Relaxed surfaces of Hg2CdSe2S (Cmc21)

Miller indices refer to the conventional cell with roughly a = 13.1 Å, b = 7.5 Å, c = 7.1 Å. A slab's termination, or an adsorbate's site, needn't be the most stable one. Unless it was free, the lattice is the bulk crystal's, which may come from another functional.

A (100) slab (4 Cd, 8 Hg, 4 S and 8 Se atoms), relaxed in r2SCAN+rVV10:
24
Lattice="6.9383 0 0 0 7.3299 0 0 0 24.8912" pbc="T T F"
Se 6.128 1.411 6.887
Se 2.659 5.919 6.887
Hg 3.742 0.793 7.638
Hg 0.273 6.537 7.638
Cd 0.049 2.54 9.103
Cd 3.518 4.79 9.103
S 2.595 2.426 9.226
S 6.064 4.904 9.226
Se 6.049 1.26 11.252
Se 2.58 6.07 11.252
Hg 3.37 1.295 11.41
Hg 6.84 6.035 11.41
Hg 6.84 2.37 13.481
Hg 3.37 4.96 13.481
Se 2.58 2.405 13.639
Se 6.049 4.925 13.639
S 6.064 1.239 15.665
S 2.595 6.091 15.665
Cd 3.518 1.125 15.788
Cd 0.049 6.205 15.788
Hg 0.273 2.872 17.253
Hg 3.742 4.458 17.253
Se 2.659 2.254 18.004
Se 6.128 5.076 18.004

A (110) slab (4 Cd, 8 Hg, 4 S and 8 Se atoms), relaxed in r2SCAN+rVV10 with the first 8 atoms held:
24
Lattice="6.9383 0 0 0 7.3284 0 0 0 25.0327" pbc="T T F"
Se 2.644 1.242 11.401
Hg 0.002 1.25 11.36
Hg 3.471 6.075 11.495
Se 6.113 6.083 11.454
Se 6.113 2.476 13.537
Hg 3.471 2.515 13.551
Cd 0.127 4.92 13.605
S 2.641 4.906 13.581
Se 6.221 5.886 6.922
S 2.621 1.416 7.088
Hg 3.915 6.74 7.487
Cd 0.348 0.758 7.741
S 6.081 2.383 9.229
Cd 3.517 2.475 9.207
Se 2.683 4.967 9.218
Hg 0.01 4.827 9.252
Se 2.628 1.215 15.699
Hg 6.86 1.163 15.74
S 6.106 6.023 15.676
Cd 3.551 6.058 15.672
Hg 0.318 4.424 17.32
Hg 3.783 2.896 17.389
Se 2.694 5.13 17.995
Se 6.172 2.218 18.062

A (310) slab (6 Cd, 12 Hg, 6 S and 12 Se atoms), relaxed in r2SCAN+rVV10:
36
Lattice="6.9383 0 0 0 12.6949 0 0 0 23.0771" pbc="T T F"
Se 2.685 4.057 6.772
Se 2.728 12.653 6.89
S 2.58 8.609 6.968
Hg 3.295 6.378 7.673
Hg 0.397 4.379 7.821
Hg 0.403 12.674 7.891
Cd 0.367 8.498 7.994
Cd 3.511 10.558 8.286
Hg 3.313 2.026 8.402
Se 6.046 2.137 8.589
Se 5.922 6.387 8.585
S 6.055 10.588 8.594
Se 2.61 6.267 10.575
S 2.558 2.155 10.844
Se 2.543 10.581 10.776
Cd 0.013 2.115 11.084
Hg 6.801 10.696 11.103
Hg 0.064 6.29 11.183
Hg 3.533 0.055 11.895
Cd 3.483 4.23 11.994
Hg 3.332 8.343 11.974
S 6.027 4.189 12.234
Se 6.012 8.458 12.301
Se 6.08 0.078 12.502
Se 2.577 4.208 14.488
S 2.586 8.452 14.483
Se 2.453 12.652 14.492
Hg 6.782 4.319 14.675
Cd 0.041 8.481 14.791
Cd 3.836 10.541 15.083
Hg 3.872 6.366 15.187
Hg 3.867 1.966 15.256
Hg 6.765 12.662 15.404
S 6.049 10.431 16.109
Se 6.197 6.387 16.187
Se 6.154 2.288 16.305

A (110) slab (4 Cd, 8 Hg, 4 S and 8 Se atoms), relaxed in r2SCAN+rVV10:
24
Lattice="6.9383 0 0 0 7.3284 0 0 0 25.0833" pbc="T T F"
Se 2.704 1.545 7.02
S 6.024 5.812 7.019
Hg 0.569 0.319 7.287
Cd 3.864 6.699 7.764
Se 6.077 2.173 9.155
Hg 6.753 4.688 9.233
Se 2.537 5.021 9.299
Hg 3.456 2.525 9.464
Se 6.015 6.078 11.39
S 2.536 1.33 11.524
Cd 6.926 1.256 11.462
Hg 3.331 6.211 11.548
Hg 6.8 4.783 13.535
S 6.005 2.336 13.559
Cd 3.457 2.41 13.621
Se 2.546 4.916 13.693
Hg 6.925 1.141 15.62
Se 6.006 5.973 15.784
Hg 3.283 6.306 15.85
Se 2.608 1.492 15.929
Cd 0.395 4.295 17.32
Hg 4.039 3.347 17.796
Se 6.173 2.121 18.063
S 2.555 5.182 18.065

A (100) slab (6 Cd, 12 Hg, 6 S and 12 Se atoms), relaxed in r2SCAN+rVV10 with the first 12 atoms held:
36
Lattice="6.9383 0 0 0 7.3299 0 0 0 31.2373" pbc="T T F"
Se 2.644 2.431 13.536
Se 6.113 4.899 13.536
Hg 0.002 2.4 13.563
Hg 3.471 4.93 13.563
Cd 3.596 1.15 15.619
S 6.111 1.178 15.619
Cd 0.127 6.18 15.619
S 2.641 6.152 15.619
Hg 0.002 2.4 17.674
Se 2.644 2.431 17.701
Hg 3.471 4.93 17.674
Se 6.113 4.899 17.701
Se 6.199 1.421 6.881
Se 2.73 5.909 6.881
Hg 3.811 0.789 7.605
Hg 0.342 6.54 7.605
Cd 0.113 2.53 9.113
Cd 3.582 4.8 9.113
S 2.663 2.431 9.186
S 6.132 4.899 9.186
Hg 3.466 1.252 11.318
Se 6.14 1.284 11.284
Se 2.67 6.046 11.284
Hg 6.935 6.078 11.318
Hg 3.466 1.252 19.919
Hg 6.935 6.078 19.919
Se 6.14 1.284 19.953
Se 2.67 6.046 19.953
S 2.663 2.431 22.052
Cd 0.113 2.53 22.124
Cd 3.582 4.8 22.124
S 6.132 4.899 22.052
Hg 3.811 0.789 23.632
Hg 0.342 6.54 23.632
Se 6.199 1.421 24.357
Se 2.73 5.909 24.357
